Relaxed structures: R3c BaB2O4(11-20) on Fm-3m GeTe(111)

1 cell of BaB2O4(11-20) on 6 of GeTe(111), with [1-10-1] along [01-1]; the film is strained by +1.3% and +0.6% in the plane and −0.7% along its normal. The learned potential PET-MAD placed the film on the substrate, for up to three pairs of terminations. DFT then relaxed up to 6 Å on each side of the interface, with the rest of the substrate held and the rest of the film rigid, and the same atoms of each slab alone.

The strained slab of R3c BaB2O4(11-20) alone (36 B, 18 Ba and 72 O atoms), relaxed in r2SCAN+rVV10:
126
Lattice="4.2036 7.2808 0 -8.4071 7.2808 0 0 0 32" pbc="T T F"
O 0.199 2.751 7.112
O 1.37 9.259 7.488
Ba -8.068 7.523 7.58
O -5.54 8.585 7.841
Ba -3.99 6.597 7.868
Ba 0.367 6.986 8.165
O -1.992 8.246 8.216
B -0.037 3.096 8.332
O -2.083 10.668 8.396
O -5.373 10.936 8.447
B 1.139 9.865 8.615
O -6.412 5.771 8.684
B -5.502 9.574 8.723
O -3.187 3.979 8.851
O -0.115 4.405 8.861
B -2.14 9.373 8.911
O 2.79 5.967 9.095
B -2.284 11.81 9.167
O -0.175 2.074 9.344
B -5.567 11.943 9.387
O 0.942 9.041 9.783
B -3.502 4.531 10.105
O -5.602 9.236 10.102
B -0.267 4.704 10.221
O -3.631 5.843 10.275
O -2.354 9.291 10.306
O -0.186 5.966 10.628
O -2.505 11.644 10.559
B -0.343 2.29 10.703
O -5.752 11.523 10.742
B 0.591 9.513 11.042
O -0.482 3.637 11.101
B -5.759 10.171 11.141
O -3.715 3.634 11.152
B -2.436 10.389 11.183
Ba -6.365 7.005 11.518
O -0.322 1.317 11.598
Ba 2.13 6.679 11.979
Ba -2.062 7.258 12.045
O 0.381 8.738 12.087
O -5.933 9.748 12.385
O -2.426 10.191 12.495
O -4.53 6.545 13.286
O -3.831 13.386 13.392
Ba -4.205 3.678 13.747
Ba -0.028 3.105 13.799
O -1.724 5.275 13.895
O 1.723 4.991 14.215
Ba -4.271 10.724 14.243
B -4.616 6.811 14.575
B -3.736 13.849 14.624
O 1.71 7.301 14.664
O -1.527 7.488 14.716
B -1.63 6.095 14.922
O -7.824 7.927 14.938
O -2.326 2.362 15.102
B 1.666 5.964 15.102
O -4.578 8.108 15.102
O -4.715 5.769 15.519
B 1.764 8.399 15.524
O -1.539 9.742 15.535
B -1.521 8.445 15.742
O -3.761 12.966 15.731
B 0.584 1.16 16.259
O -1.656 5.688 16.268
O 0.57 2.457 16.467
O 1.586 5.772 16.487
B -4.544 8.394 16.482
B -4.641 5.96 16.904
O 1.733 8.111 16.902
O -4.428 9.638 16.902
O -1.52 7.929 17.062
B -3.741 13.373 17.076
O -4.597 7.297 17.342
O -7.831 7.485 17.286
B -1.631 6.57 17.377
B 1.692 6.815 17.43
Ba -2.178 3.449 17.761
O -4.588 4.988 17.791
O -3.852 12.551 18.1
Ba -2.146 10.387 18.209
Ba 2.098 3.681 18.254
O -1.729 6.108 18.609
O 1.778 6.551 18.718
O -0.326 2.905 19.51
O 0.372 9.746 19.616
O -5.927 8.732 19.908
Ba -4.168 6.678 20.026
Ba -8.352 7.251 19.959
O -2.431 8.611 20.387
Ba -0.05 7.004 20.479
B -0.326 3.103 20.82
O -5.821 10.908 20.84
B 0.545 10.168 20.86
O -2.576 10.926 20.903
B -5.71 9.507 20.95
O -3.654 4.238 21.265
B -2.441 9.576 21.29
O -0.399 4.359 21.443
O -6.483 5.97 21.387
O -0.225 2.007 21.698
O 2.676 5.835 21.71
B -2.354 11.989 21.787
O 0.709 9.232 21.898
B -5.601 11.807 21.883
O -5.335 9.04 22.205
B -3.458 4.656 22.619
O -2.265 9.351 22.648
B -0.176 4.529 22.835
O -3.51 5.956 22.918
B -0.021 2.09 23.098
O -5.277 11.258 23.136
O -2.195 11.679 23.146
O -0.095 5.77 23.312
B 0.825 9.568 23.279
B -5.149 9.866 23.374
O 0.023 3.388 23.606
O -3.239 3.648 23.551
B -2.114 10.367 23.662
O 0.128 0.967 23.789
Ba -5.915 6.987 23.845
Ba 2.34 6.585 24.12
O 0.797 8.58 24.159
Ba -1.747 7.509 24.404
O -4.926 9.267 24.504
O -1.863 10.012 24.875
